Relaxed point defects in Y4Al4O11 (P1)

Each is one defect in a periodic cell, named by the atoms that it adds and removes. Nearby atoms may have rearranged, and its site needn't be the most stable one. Unless it was free, the lattice is the bulk crystal's, which may come from another functional.

Al in place of one O atom (Al17O43Y16, charge +2, atomic moments summing to 0.5 μB), loosely relaxed in r2SCAN:
76
Lattice="10.3658 -0.0082 0.0011 5.1541 -5.3199 -7.3733 -5.1737 5.3062 -7.3775" pbc="T T T"
Al 7.758 0.228 -12.886
Al 2.551 0.348 -12.913
O 1.101 -0.823 -12.629
O 6.282 -0.852 -12.493
Y 2.586 -1.933 -11.196
O 10.012 -2.558 -11.051
O 4.787 -2.524 -11.097
O 3.002 0.279 -11.06
Y 0.045 0.513 -11.093
Y 7.739 -2.108 -11.027
O 8.189 0.207 -11.036
Y 5.276 0.521 -11.013
O 1.107 -0.842 -9.568
O 6.312 -0.858 -9.503
Al 5.206 -2.401 -9.252
Al 10.379 -2.374 -9.253
Al -0.007 2.849 -9.287
Al 2.641 0.204 -9.206
Al 7.814 0.267 -9.209
Al 5.191 2.869 -9.189
O 4.156 -3.942 -8.915
O 9.328 -3.941 -8.949
O 3.706 -1.306 -8.95
O 8.89 -1.284 -8.934
O 4.156 1.295 -8.877
O -1.033 1.381 -8.879
O -1.431 4.039 -8.869
O 3.573 3.862 -8.813
Al 1.849 4.365 -8.664
O 7.379 -4.883 -7.381
Y 7.803 -2.59 -7.409
O 10.841 -2.375 -7.431
O 5.602 -2.311 -7.383
Y 5.217 -0.072 -7.376
Y 10.357 -0.05 -7.406
O 2.226 0.268 -7.364
O 7.4 0.37 -7.389
Y -2.53 2.668 -7.371
O 0.746 3.294 -7.448
Y 5.135 5.277 -7.393
O 12.43 -4.984 -7.345
Y 2.7 -2.651 -7.331
O 5.571 2.972 -7.345
Y 10.134 -5.146 -7.234
Y 2.908 2.395 -7.181
O -0.952 1.463 -6.006
O 4.074 -3.976 -5.887
O 8.933 -1.251 -5.933
O -1.441 4.096 -5.866
O 9.204 -3.829 -5.786
O 3.723 -1.312 -5.846
O 4.216 1.254 -5.767
O 3.717 3.986 -5.777
Al 7.873 0.292 -5.574
Al 0.112 2.96 -5.554
Al 5.178 -2.416 -5.524
Al 10.388 -2.379 -5.531
Al 2.641 0.154 -5.494
Al 5.275 2.895 -5.482
O 6.637 -3.499 -5.2
O 11.852 -3.525 -5.202
O 1.124 -0.885 -5.237
O 6.338 -0.858 -5.2
O 1.621 1.8 -5.234
O 6.816 1.842 -5.232
Y 7.781 -2.184 -3.761
O 8.407 0.159 -3.826
O 4.698 -2.512 -3.709
O 10.007 -2.485 -3.65
O 2.967 0.096 -3.656
Y 5.212 0.423 -3.696
Y 0.23 0.543 -3.713
Y 2.473 -2.198 -3.631
Al 7.811 1.012 -2.372
O 1.074 -0.853 -2.072
Al 2.625 0.256 -1.826

Al in place of one O atom (Al17O43Y16, charge +4, atomic moments summing to 0.5 μB), loosely relaxed in r2SCAN:
76
Lattice="10.3658 -0.0082 0.0011 5.1541 -5.3199 -7.3733 -5.1737 5.3062 -7.3775" pbc="T T T"
Al 7.759 0.213 -12.892
Al 2.553 0.355 -12.877
O 1.118 -0.826 -12.616
O 6.277 -0.866 -12.546
Y 2.595 -1.96 -11.19
O 4.804 -2.54 -11.074
Y -0.012 0.489 -11.116
O 10.032 -2.542 -11.031
Y 7.731 -2.114 -11.011
O 8.152 0.212 -11.032
O 2.984 0.292 -11.003
Y 5.284 0.5 -11.014
O 1.115 -0.813 -9.556
O 6.308 -0.866 -9.482
Al -0.131 2.9 -9.262
Al 5.232 -2.427 -9.23
Al 10.352 -2.355 -9.233
Al 2.714 0.097 -9.16
Al 7.813 0.267 -9.197
Al 5.192 2.86 -9.175
O 9.345 -3.947 -8.952
O 4.186 -3.971 -8.898
O 3.712 -1.374 -8.925
O 8.885 -1.277 -8.928
O 4.133 1.286 -8.869
O -0.978 1.361 -8.905
O 3.555 3.835 -8.842
O -1.443 4.061 -8.827
Al 1.862 4.304 -8.615
O 0.779 3.239 -7.562
O 12.44 -5.003 -7.403
O 7.408 -4.876 -7.351
Y 7.805 -2.592 -7.405
O 10.844 -2.386 -7.435
O 5.614 -2.327 -7.359
Y 5.254 -0.082 -7.361
Y 10.349 -0.056 -7.375
O 2.214 0.31 -7.39
O 7.428 0.382 -7.379
Y 5.187 5.292 -7.372
Y 2.715 -2.679 -7.295
Y -2.562 2.681 -7.334
O 5.539 2.962 -7.324
Y 10.125 -5.13 -7.201
Y 2.975 2.4 -7.125
O -0.956 1.468 -5.996
O 4.08 -3.987 -5.857
O 8.933 -1.265 -5.902
O 3.726 -1.312 -5.838
O -1.432 4.09 -5.829
O 9.204 -3.823 -5.737
O 4.226 1.245 -5.735
O 3.734 3.998 -5.739
Al 7.882 0.305 -5.564
Al 5.192 -2.402 -5.501
Al 10.415 -2.39 -5.545
Al 2.637 0.143 -5.497
Al 0.103 2.937 -5.521
Al 5.291 2.911 -5.455
O 1.129 -0.889 -5.258
O 6.633 -3.501 -5.16
O 11.862 -3.543 -5.243
O 6.35 -0.846 -5.195
O 1.626 1.798 -5.24
O 6.819 1.843 -5.214
Y 7.88 -2.158 -3.846
O 8.431 0.135 -3.812
O 4.715 -2.484 -3.673
Y 0.273 0.527 -3.695
Y 5.183 0.457 -3.723
O 10.076 -2.491 -3.644
Y 2.446 -2.209 -3.642
O 2.948 0.086 -3.648
Al 7.88 0.945 -2.348
O 1.086 -0.872 -2.035
Al 2.629 0.264 -1.811

Al in place of one O atom (Al17O43Y16, charge -2, atomic moments summing to 0.7 μB), loosely relaxed in r2SCAN:
76
Lattice="10.3658 -0.0082 0.0011 5.1541 -5.3199 -7.3733 -5.1737 5.3062 -7.3775" pbc="T T T"
Y 5.045 0.038 -14.616
Al 2.54 0.352 -12.925
Al 7.774 0.204 -12.844
O 1.026 -0.792 -12.625
O 6.26 -0.877 -12.478
Y 2.468 -1.888 -11.19
O 9.999 -2.583 -11.055
O 4.766 -2.525 -11.083
O 3.003 0.322 -11.063
Y 0.075 0.581 -11.055
Y 7.789 -2.144 -11.007
O 8.21 0.179 -11.036
Y 5.254 0.528 -11.026
O 1.086 -0.786 -9.545
O 6.306 -0.845 -9.529
Al 5.201 -2.379 -9.257
Al 10.437 -2.431 -9.23
Al 2.613 0.271 -9.204
Al 7.809 0.264 -9.22
Al 0.087 2.927 -9.168
Al 5.19 2.876 -9.186
O 4.19 -3.933 -8.922
O 9.177 -3.89 -8.871
O 3.695 -1.274 -8.935
O 8.901 -1.283 -8.946
O 4.165 1.308 -8.88
O -1.057 1.394 -8.914
O -1.521 4.025 -8.886
O 3.648 3.88 -8.788
O 7.278 -4.896 -7.366
Y 2.686 -2.765 -7.424
Y 7.815 -2.623 -7.423
O 5.609 -2.271 -7.385
O 10.868 -2.33 -7.395
Y 10.363 -0.026 -7.437
O 2.212 0.312 -7.354
O 7.385 0.353 -7.417
Y -2.497 2.639 -7.355
O 5.632 2.974 -7.357
Y 5.061 5.218 -7.369
Y 5.185 -0.029 -7.345
Y 2.692 2.512 -7.259
O 0.467 3.047 -7.288
O 12.534 -5.109 -7.235
O 8.938 -1.283 -6.039
O -1.001 1.414 -5.998
O 4.092 -3.965 -5.851
O 3.707 -1.325 -5.878
O 4.142 1.312 -5.869
O 9.208 -3.844 -5.836
O 3.703 3.944 -5.767
O -1.516 4.088 -5.829
Al 7.887 0.257 -5.58
Al 5.197 -2.368 -5.517
Al 10.384 -2.38 -5.546
Al 2.69 0.181 -5.511
Al 5.231 2.813 -5.499
Al 0.034 2.916 -5.504
O 6.827 1.847 -5.31
O 6.643 -3.477 -5.199
O 11.861 -3.546 -5.191
O 1.146 -0.889 -5.232
O 6.354 -0.837 -5.201
O 1.609 1.806 -5.198
O 8.705 0.002 -3.961
O 4.753 -2.458 -3.673
O 10.03 -2.524 -3.666
Y 7.779 -2.158 -3.715
O 2.936 0.111 -3.65
Y 0.374 0.559 -3.707
Y 2.509 -2.176 -3.622
Y 5.332 0.35 -3.324
Al 7.993 1.066 -2.705
O 1.072 -0.858 -2.084
Al 2.601 0.248 -1.787
Al 7.056 -0.623 -1.504

O in place of one Y atom (Al16O45Y15, charge -1), loosely relaxed in r2SCAN:
76
Lattice="10.3658 -0.0082 0.0011 5.1541 -5.3199 -7.3733 -5.1737 5.3062 -7.3775" pbc="T T T"
Al 2.643 0.32 -12.896
Al 7.839 0.268 -12.923
O 1.107 -0.842 -12.616
O 6.302 -0.806 -12.599
Y 2.631 -2.15 -11.211
O 4.836 -2.509 -11.091
Y 7.733 -2.105 -11.075
O 3.042 0.09 -11.086
O 8.306 0.148 -11.086
Y 0.207 0.635 -11.088
Y 5.245 0.613 -11.085
O 10.04 -2.632 -11.042
O 1.163 -1.016 -9.622
O 6.304 -0.831 -9.591
O 1.476 1.69 -9.439
Al 5.202 -2.38 -9.253
Al 2.646 0.251 -9.265
Al 7.815 0.306 -9.264
Al 0.119 2.957 -9.26
Al 10.234 -2.287 -9.222
Al 5.224 2.937 -9.246
O 4.062 -3.905 -8.92
O 9.398 -3.907 -8.917
O 3.715 -1.288 -8.927
O 8.832 -1.255 -8.899
O -1.05 1.413 -8.918
O 4.177 1.365 -8.944
O -1.438 4.048 -8.904
O 3.824 4.042 -8.822
O 12.539 -4.851 -7.451
O 10.884 -2.281 -7.453
Y 5.228 -5.272 -7.367
Y 10.339 -5.308 -7.373
O 7.456 -4.889 -7.397
O 5.625 -2.29 -7.424
Y 5.214 0.004 -7.419
Y 0.019 0.078 -7.391
O 2.255 0.321 -7.387
O 7.415 0.395 -7.416
Y -2.471 2.648 -7.403
Y 2.732 2.596 -7.438
O 0.519 3.05 -7.379
O 5.688 3.038 -7.404
Y 2.764 -2.6 -7.289
Y 7.837 -2.596 -7.23
O 4.146 -3.929 -5.873
O 9.005 -1.172 -5.91
O 4.167 1.371 -5.894
O 3.717 4.009 -5.882
O 9.355 -3.903 -5.831
O 3.762 -1.257 -5.827
O -1.009 1.404 -5.848
O -1.449 4.039 -5.848
Al 0.098 2.941 -5.554
Al 5.242 2.918 -5.559
Al 5.294 -2.364 -5.5
Al 10.406 -2.342 -5.513
Al 7.829 0.235 -5.51
Al 2.655 0.276 -5.541
O 6.299 -0.789 -5.386
O 6.684 -3.542 -5.31
O 11.971 -3.472 -5.253
O 6.749 1.841 -5.298
O 1.164 -0.801 -5.243
O 1.596 1.835 -5.23
Y 5.279 0.361 -3.809
O 4.797 -2.415 -3.692
O 10.231 -2.436 -3.68
O 3.07 0.189 -3.691
Y 0.031 0.498 -3.708
Y 2.502 -2.108 -3.649
O 8.075 0.496 -3.616
O 1.163 -0.765 -2.135
O 6.248 -0.685 -2.074
Al 7.906 0.043 -1.849
Al 2.698 0.292 -1.846

O in place of one Y atom (Al16O45Y15, charge -3), loosely relaxed in r2SCAN:
76
Lattice="10.3658 -0.0082 0.0011 5.1541 -5.3199 -7.3733 -5.1737 5.3062 -7.3775" pbc="T T T"
Al 2.639 0.287 -12.89
Al 7.837 0.267 -12.914
O 1.107 -0.851 -12.599
O 6.304 -0.818 -12.568
O 4.786 -2.509 -11.085
O 9.945 -2.547 -11.092
O 3.047 0.083 -11.076
O 8.316 0.154 -11.084
Y 0.223 0.645 -11.08
Y 5.239 0.617 -11.08
Y 2.541 -2.184 -11.044
Y 7.737 -2.106 -11.047
O 1.107 -0.847 -9.567
O 6.31 -0.811 -9.592
O 1.517 1.769 -9.455
Al 5.232 -2.384 -9.253
Al 2.634 0.297 -9.264
Al 7.841 0.285 -9.258
Al 0.116 2.961 -9.274
Al 5.2 2.969 -9.258
Al 10.416 -2.408 -9.242
O 4.137 -3.921 -8.91
O 9.312 -3.921 -8.879
O 3.715 -1.274 -8.919
O 8.887 -1.295 -8.915
O -1.03 1.398 -8.914
O 4.181 1.382 -8.935
O -1.45 4.023 -8.909
O 3.802 4.095 -8.83
Y 2.715 2.646 -7.457
Y 5.204 -5.267 -7.368
Y 10.356 -5.308 -7.392
O 7.427 -4.928 -7.401
O 12.562 -4.92 -7.392
Y 2.704 -2.668 -7.387
O 5.664 -2.275 -7.428
O 10.854 -2.275 -7.384
Y 0.014 0.015 -7.426
Y 5.201 -0.01 -7.398
O 2.243 0.371 -7.388
O 7.411 0.392 -7.418
Y -2.465 2.642 -7.391
O 0.509 3.052 -7.369
O 5.694 3.051 -7.408
Y 7.881 -2.644 -7.307
O 4.138 -3.926 -5.883
O 3.731 -1.278 -5.887
O 8.983 -1.199 -5.938
O -1 1.391 -5.882
O 4.161 1.391 -5.918
O -1.433 4.049 -5.885
O 3.724 4.025 -5.891
O 9.349 -3.924 -5.839
Al 5.234 2.926 -5.558
Al 5.288 -2.353 -5.514
Al 10.392 -2.346 -5.508
Al 7.836 0.205 -5.512
Al 2.674 0.277 -5.544
Al 0.075 2.941 -5.54
O 6.258 -0.759 -5.357
O 6.684 -3.549 -5.322
O 6.753 1.842 -5.253
O 11.953 -3.487 -5.239
O 1.164 -0.798 -5.23
O 1.592 1.837 -5.204
O 4.774 -2.445 -3.705
O 10.191 -2.439 -3.686
Y 2.509 -2.11 -3.667
O 3.125 0.174 -3.699
O 8.187 0.353 -3.686
Y 0.059 0.513 -3.72
Y 5.393 0.504 -3.707
O 1.161 -0.775 -2.166
O 6.245 -0.74 -2.059
Al 7.852 0.169 -1.883
Al 2.685 0.278 -1.862

O in place of one Y atom (Al16O45Y15, charge -5), loosely relaxed in r2SCAN:
76
Lattice="10.3658 -0.0082 0.0011 5.1541 -5.3199 -7.3733 -5.1737 5.3062 -7.3775" pbc="T T T"
Al 2.631 0.168 -12.918
Al 7.899 0.243 -12.938
O 1.175 -0.923 -12.497
O 6.292 -0.805 -12.549
O 4.861 -2.471 -11.052
O 9.869 -2.478 -11.066
O 3.046 0.108 -11.052
Y 0.175 0.533 -11.11
Y 7.684 -2.051 -11.015
O 8.301 0.179 -11.047
Y 5.267 0.617 -10.979
Y 2.571 -2.244 -10.909
O 1.126 -0.832 -9.496
O 6.322 -0.817 -9.519
Al 10.396 -2.431 -9.239
Al 5.139 -2.345 -9.181
Al 2.643 0.292 -9.208
Al 7.835 0.339 -9.217
Al 0.168 2.913 -9.169
O 3.57 -3.412 -9.104
Al 5.067 3.394 -9.107
O 3.237 3.618 -8.976
O 9.298 -3.951 -8.881
O 8.868 -1.299 -8.862
O 4.157 1.336 -8.906
O -0.935 1.37 -8.916
O 3.775 -1.102 -8.786
O -1.243 4.02 -8.797
Y -2.67 2.86 -7.497
Y 10.401 -5.322 -7.373
O 7.529 -5.049 -7.368
O 12.61 -4.896 -7.368
Y 7.828 -2.805 -7.38
O 5.651 -2.236 -7.388
Y 10.303 -0.042 -7.371
Y 5.245 0.103 -7.394
O 5.512 2.892 -7.37
Y 2.663 -2.596 -7.319
O 10.799 -2.297 -7.337
O 2.153 0.35 -7.323
O 7.479 0.471 -7.347
O 0.613 3.013 -7.327
Y 2.789 2.54 -7.241
O 8.875 -1.3 -5.862
O -1.413 3.973 -5.877
O 9.338 -3.96 -5.787
O 3.739 -1.266 -5.845
O -0.93 1.326 -5.775
O 4.174 1.31 -5.796
O 4.058 -3.821 -5.72
O 3.642 3.96 -5.738
Al 5.23 -2.405 -5.576
Al 10.37 -2.383 -5.476
Al 2.671 0.216 -5.459
Al 7.857 0.303 -5.51
Al 0.071 2.92 -5.518
Al 5.22 3.015 -5.526
O 6.751 -3.522 -5.241
O 11.859 -3.512 -5.162
O 1.142 -0.866 -5.188
O 6.325 -0.823 -5.235
O 6.754 1.827 -5.172
O 1.631 1.806 -5.129
O 4.937 -2.473 -3.673
Y 2.701 -2.321 -3.711
Y 7.651 -2.084 -3.656
O 8.226 0.189 -3.665
Y 5.339 0.581 -3.662
O 9.956 -2.394 -3.62
O 3.093 0.062 -3.64
Y 0.174 0.522 -3.648
O 1.604 -1.35 -2.097
O 6.28 -0.73 -2.145
Al 2.711 0.126 -1.8
O 10.018 -0.115 -1.687
Al 8.205 0.141 -1.697

O in place of one Y atom (Al16O45Y15, charge -2, atomic moments summing to 0.5 μB), loosely relaxed in r2SCAN:
76
Lattice="10.3658 -0.0082 0.0011 5.1541 -5.3199 -7.3733 -5.1737 5.3062 -7.3775" pbc="T T T"
Al 2.64 0.3 -12.892
Al 7.839 0.267 -12.921
O 1.107 -0.847 -12.603
O 6.301 -0.813 -12.584
O 9.978 -2.572 -11.07
O 4.808 -2.512 -11.086
Y 2.579 -2.164 -11.104
Y 7.734 -2.099 -11.068
O 3.041 0.089 -11.079
O 8.305 0.155 -11.085
Y 0.205 0.645 -11.089
Y 5.243 0.612 -11.082
O 1.116 -0.899 -9.592
O 6.305 -0.823 -9.589
O 1.5 1.743 -9.45
Al 5.215 -2.387 -9.252
Al 2.636 0.283 -9.263
Al 7.828 0.294 -9.258
Al 0.122 2.964 -9.268
Al 5.218 2.951 -9.251
Al 10.315 -2.335 -9.237
O 4.1 -3.922 -8.914
O 9.354 -3.91 -8.899
O 3.704 -1.287 -8.929
O 8.857 -1.28 -8.906
O -1.038 1.405 -8.918
O 4.181 1.373 -8.94
O -1.44 4.036 -8.904
O 3.818 4.062 -8.82
Y 5.218 -5.272 -7.365
Y 10.344 -5.311 -7.381
O 7.442 -4.911 -7.399
O 12.55 -4.888 -7.424
O 5.645 -2.282 -7.427
O 10.872 -2.276 -7.425
Y 0.018 0.047 -7.411
Y 5.204 -0.004 -7.409
O 2.249 0.351 -7.387
O 7.409 0.396 -7.414
Y -2.46 2.646 -7.394
Y 2.72 2.621 -7.444
O 5.699 3.042 -7.402
O 0.513 3.052 -7.373
Y 2.735 -2.639 -7.341
Y 7.861 -2.629 -7.269
O 4.142 -3.928 -5.88
O 3.742 -1.273 -5.866
O 8.995 -1.191 -5.932
O -1.005 1.394 -5.869
O 4.167 1.38 -5.906
O -1.445 4.042 -5.862
O 3.72 4.018 -5.891
O 9.353 -3.915 -5.832
Al 5.237 2.925 -5.558
Al 5.289 -2.354 -5.507
Al 10.4 -2.345 -5.514
Al 7.837 0.213 -5.507
Al 2.669 0.275 -5.543
Al 0.079 2.939 -5.545
O 6.273 -0.77 -5.37
O 6.684 -3.544 -5.318
O 11.962 -3.48 -5.251
O 6.748 1.839 -5.254
O 1.166 -0.8 -5.238
O 1.592 1.835 -5.214
Y 5.343 0.45 -3.756
O 4.785 -2.431 -3.699
O 10.215 -2.44 -3.685
Y 2.511 -2.11 -3.659
O 3.104 0.178 -3.697
O 8.154 0.394 -3.658
Y 0.048 0.502 -3.718
O 1.166 -0.771 -2.152
O 6.249 -0.707 -2.069
Al 7.891 0.091 -1.869
Al 2.696 0.285 -1.856

O in place of one Y atom (Al16O45Y15, charge -4, atomic moments summing to 0.5 μB), loosely relaxed in r2SCAN:
76
Lattice="10.3658 -0.0082 0.0011 5.1541 -5.3199 -7.3733 -5.1737 5.3062 -7.3775" pbc="T T T"
Y 5.207 -0.026 -14.711
Al 2.633 0.179 -12.912
Al 7.887 0.233 -12.921
O 1.17 -0.917 -12.503
O 6.273 -0.819 -12.52
O 9.905 -2.505 -11.051
Y 0.169 0.541 -11.109
O 4.851 -2.531 -11.026
Y 2.588 -2.221 -11.002
Y 7.675 -2.063 -11.015
O 3.049 0.095 -11.046
O 8.299 0.16 -11.035
Y 5.272 0.645 -10.949
O 1.138 -0.913 -9.523
O 6.315 -0.832 -9.515
Al 5.1 -2.364 -9.182
Al 10.309 -2.368 -9.234
Al 2.65 0.253 -9.2
Al 7.835 0.339 -9.217
Al 0.181 2.92 -9.165
O 3.309 -3.381 -9.142
Al 5.076 3.495 -9.082
O 3.256 3.633 -8.974
O 9.376 -3.951 -8.904
O 8.854 -1.295 -8.857
O 4.14 1.315 -8.904
O -0.921 1.365 -8.923
O 3.793 -1.121 -8.766
O -1.243 4.018 -8.815
Y -2.667 2.851 -7.507
O 7.584 -5.034 -7.367
Y 7.804 -2.799 -7.367
O 5.616 -2.291 -7.395
O 10.84 -2.332 -7.39
Y 10.314 -0.032 -7.365
Y 5.25 0.094 -7.41
O 7.482 0.471 -7.356
O 5.514 2.927 -7.38
O 12.585 -4.889 -7.341
O 2.159 0.33 -7.331
Y 2.793 2.53 -7.257
O 0.61 3.02 -7.324
Y 2.69 -2.586 -7.241
O 8.908 -1.308 -5.894
O 9.347 -3.955 -5.762
O 3.776 -1.251 -5.819
O -0.926 1.321 -5.782
O 4.179 1.316 -5.806
O -1.428 3.95 -5.839
O 4.057 -3.821 -5.68
O 3.632 3.949 -5.726
Al 5.245 -2.41 -5.565
Al 10.386 -2.391 -5.486
Al 2.677 0.218 -5.471
Al 7.868 0.29 -5.524
Al 0.079 2.903 -5.509
Al 5.218 3.018 -5.537
O 6.35 -0.843 -5.263
O 6.759 -3.526 -5.237
O 1.169 -0.887 -5.223
O 6.749 1.817 -5.191
O 11.866 -3.51 -5.138
O 1.626 1.793 -5.134
O 4.967 -2.444 -3.66
Y 2.714 -2.307 -3.688
Y 7.685 -2.094 -3.659
O 3.101 0.075 -3.651
O 8.242 0.157 -3.694
Y 0.18 0.472 -3.667
Y 5.31 0.538 -3.715
O 9.98 -2.349 -3.608
O 1.583 -1.275 -2.111
O 6.304 -0.661 -2.137
Al 2.731 0.154 -1.807
O 9.978 -0.001 -1.66
Al 8.154 0.138 -1.693

O in place of one Al atom (Al15O45Y16, charge -1), loosely relaxed in r2SCAN:
76
Lattice="10.3658 -0.0082 0.0011 5.1541 -5.3199 -7.3733 -5.1737 5.3062 -7.3775" pbc="T T T"
Y 5.104 -0.077 -14.654
Y 0.119 -0.038 -14.578
Al 7.848 0.252 -12.813
O 0.992 -0.98 -12.576
O 6.357 -0.881 -12.528
Y 4.941 0.346 -11.266
Y 0.315 0.561 -11.151
Y 2.507 -1.943 -11.124
O 9.944 -2.595 -10.98
O 4.79 -2.478 -10.963
Y 7.767 -2.121 -11
O 8.327 0.148 -10.959
O 4.885 2.662 -10.952
O 2.839 0.294 -10.85
O 6.727 -3.534 -9.542
O 1.058 -0.833 -9.453
O 6.297 -0.692 -9.526
Al 5.232 -2.396 -9.154
Al 0.053 2.876 -9.174
Al 5.077 2.989 -9.156
Al 10.418 -2.44 -9.133
Al 7.95 0.072 -9.12
Al 2.626 0.219 -9.07
O -1.158 1.415 -8.865
O -1.434 3.98 -8.873
O 4.181 -3.982 -8.815
O 9.382 -4.005 -8.825
O 8.874 -1.412 -8.752
O 3.722 -1.279 -8.822
O 4.152 1.397 -8.819
O 3.699 4.037 -8.803
O 7.403 -5.079 -7.472
O 5.695 -2.256 -7.36
O 7.406 0.481 -7.376
O 5.715 2.934 -7.415
O 12.525 -4.948 -7.301
Y 2.735 -2.727 -7.332
O 10.934 -2.238 -7.314
Y 5.231 0.01 -7.337
Y 10.343 -0.031 -7.329
O 2.185 0.399 -7.296
Y 2.663 2.663 -7.287
O 0.462 2.947 -7.309
Y -2.424 2.82 -7.157
Y 7.915 -2.947 -7.11
O 4.189 -3.963 -5.801
O 9.544 -3.906 -5.813
O 3.7 -1.303 -5.806
O 8.92 -1.319 -5.782
O 4.162 1.347 -5.826
O 3.705 3.975 -5.798
O -0.979 1.306 -5.74
O -1.312 3.962 -5.677
Al 10.504 -2.398 -5.468
Al 5.244 -2.335 -5.509
Al 7.845 0.239 -5.472
Al 2.661 0.262 -5.468
Al 5.202 2.851 -5.465
Al 0.101 2.86 -5.44
O 6.701 -3.351 -5.183
O 6.286 -0.767 -5.22
O 12.039 -3.473 -5.119
O 1.141 -0.83 -5.113
O 1.596 1.801 -5.116
O 6.787 1.806 -5.141
O 4.84 -2.457 -3.652
Y 2.682 -2.107 -3.695
Y 7.763 -2.229 -3.636
O 3.126 0.124 -3.645
O 8.246 0.071 -3.615
Y 0.081 0.537 -3.608
Y 5.376 0.509 -3.592
O 1.175 -1.019 -2.209
O 6.34 -0.886 -2.077
Al 2.681 0.236 -1.839
Al 7.839 0.249 -1.768

O in place of one Al atom (Al15O45Y16, charge -3), loosely relaxed in r2SCAN:
76
Lattice="10.3658 -0.0082 0.0011 5.1541 -5.3199 -7.3733 -5.1737 5.3062 -7.3775" pbc="T T T"
Al 2.627 0.267 -12.888
Al 7.798 0.27 -12.896
O 1.055 -0.789 -12.54
O 6.293 -0.842 -12.521
O 9.958 -2.53 -11.07
Y 2.486 -2.116 -11.066
Y 7.749 -2.125 -11.058
O 3.11 0.076 -11.067
O 8.249 0.152 -11.072
Y 5.291 0.594 -11.084
O 4.725 -2.518 -11.048
Y 0.112 0.752 -10.892
O 6.286 -0.843 -9.571
O 1.106 -0.829 -9.528
O 1.733 1.741 -9.521
Al 5.206 -2.39 -9.214
Al 10.4 -2.397 -9.217
Al 2.693 0.246 -9.231
Al 7.804 0.186 -9.219
Al 5.218 2.934 -9.227
O 9.295 -3.939 -8.904
O 8.841 -1.36 -8.922
O 3.705 -1.292 -8.86
O -1.129 1.246 -8.919
O 4.235 1.335 -8.892
O 3.686 4.028 -8.863
O -1.667 4.113 -8.898
O 4.133 -3.921 -8.849
Y -0.036 5.107 -7.556
Y -2.342 2.609 -7.475
O 7.296 -4.845 -7.354
O 5.694 -2.254 -7.384
O 10.802 -2.23 -7.366
Y 5.168 0.019 -7.352
Y -0.006 0.065 -7.415
O 2.211 0.367 -7.362
O 7.353 0.355 -7.383
Y 2.565 2.638 -7.445
O 5.727 3.044 -7.381
O 12.503 -4.881 -7.35
Y 7.922 -2.669 -7.321
Y 2.631 -2.628 -7.332
Y 5.166 5.272 -7.35
O 0.456 2.984 -7.234
O 9.359 -3.971 -5.889
O 4.127 -3.923 -5.892
O 3.73 -1.24 -5.898
O 8.901 -1.241 -5.862
O 4.134 1.389 -5.865
O -1.512 4.021 -5.879
O 3.691 4.016 -5.9
O -1.042 1.363 -5.847
Al 5.224 -2.381 -5.576
Al 10.386 -2.369 -5.499
Al 2.629 0.269 -5.524
Al 7.814 0.283 -5.524
Al 0.03 2.949 -5.481
Al 5.226 2.934 -5.547
O 6.778 -3.455 -5.18
O 1.125 -0.833 -5.202
O 6.31 -0.795 -5.222
O 6.726 1.821 -5.196
O 11.928 -3.451 -5.136
O 1.546 1.808 -5.146
O 4.832 -2.416 -3.817
O 9.861 -2.476 -3.685
O 3.026 0.19 -3.688
O 8.247 0.239 -3.671
Y 0.094 0.535 -3.724
Y 5.253 0.517 -3.664
Y 7.555 -2.035 -3.55
Y 2.712 -2.108 -3.547
O 1.018 -0.755 -2.16
O 6.35 -0.626 -2.146
Al 2.554 0.323 -1.832
Al 7.836 0.348 -1.819

O in place of one Al atom (Al15O45Y16, charge -5), loosely relaxed in r2SCAN:
76
Lattice="10.3658 -0.0082 0.0011 5.1541 -5.3199 -7.3733 -5.1737 5.3062 -7.3775" pbc="T T T"
Y 5.081 -0.125 -14.588
O 9.757 -0.282 -12.915
Al 7.944 0.214 -12.9
O 1.391 -1.222 -12.585
O 6.216 -0.771 -12.516
Y 0.449 0.482 -11.222
Y 2.669 -2.037 -11.138
Y 5.154 0.567 -11.148
O 4.902 -2.522 -11
O 9.895 -2.47 -11.039
Y 7.651 -2.042 -10.964
O 8.259 0.246 -11.018
O 2.991 0.254 -10.908
O 1.15 -0.855 -9.499
O 6.299 -0.746 -9.525
Al 5.26 -2.362 -9.201
Al 10.399 -2.381 -9.231
Al 2.686 0.235 -9.153
Al 7.891 0.33 -9.208
Al 0.106 2.865 -9.219
Al 5.255 2.975 -9.216
O -0.895 1.309 -8.971
O 3.693 3.995 -9.022
O 9.44 -3.986 -8.895
O 4.157 -3.941 -8.898
O 3.764 -1.278 -8.866
O 4.213 1.366 -8.86
O 8.853 -1.329 -8.847
O -1.397 3.907 -8.848
O 7.582 -5.071 -7.498
Y 2.793 2.62 -7.51
O 12.548 -4.965 -7.366
Y 2.65 -2.597 -7.413
O 5.79 -2.264 -7.436
O 10.844 -2.217 -7.386
Y -0.021 0.028 -7.407
Y 5.311 0.037 -7.37
O 2.202 0.398 -7.36
O 7.502 0.515 -7.38
O 0.613 2.928 -7.354
O 5.449 3.219 -7.354
Y 5.435 -4.909 -7.305
Y 8.022 -2.869 -7.225
Y -2.72 2.991 -7.068
O 3.976 -3.523 -6.058
O 3.819 -1.118 -5.975
O 8.942 -1.289 -5.857
O 9.512 -3.865 -5.843
O -0.866 1.254 -5.756
O 4.28 1.358 -5.848
O -1.245 3.843 -5.793
O 3.103 3.521 -5.686
Al 5.205 -2.283 -5.558
Al 10.499 -2.37 -5.517
Al 2.732 0.28 -5.483
Al 7.925 0.261 -5.529
Al 0.187 2.818 -5.507
Al 4.959 3.214 -5.502
O 6.633 -3.422 -5.331
O 6.364 -0.819 -5.251
O 11.96 -3.487 -5.161
O 1.234 -0.893 -5.173
O 6.903 1.709 -5.161
O 1.569 1.664 -5.006
Y 5.439 0.638 -3.752
O 4.851 -2.508 -3.716
O 9.993 -2.459 -3.68
Y 7.736 -2.155 -3.723
O 3.228 0.048 -3.671
O 8.272 0.109 -3.67
Y 0.139 0.482 -3.654
Y 2.646 -2.261 -3.633
O 1.217 -0.866 -2.194
O 6.318 -0.836 -2.19
Al 2.799 0.18 -1.895
Al 7.847 0.231 -1.817
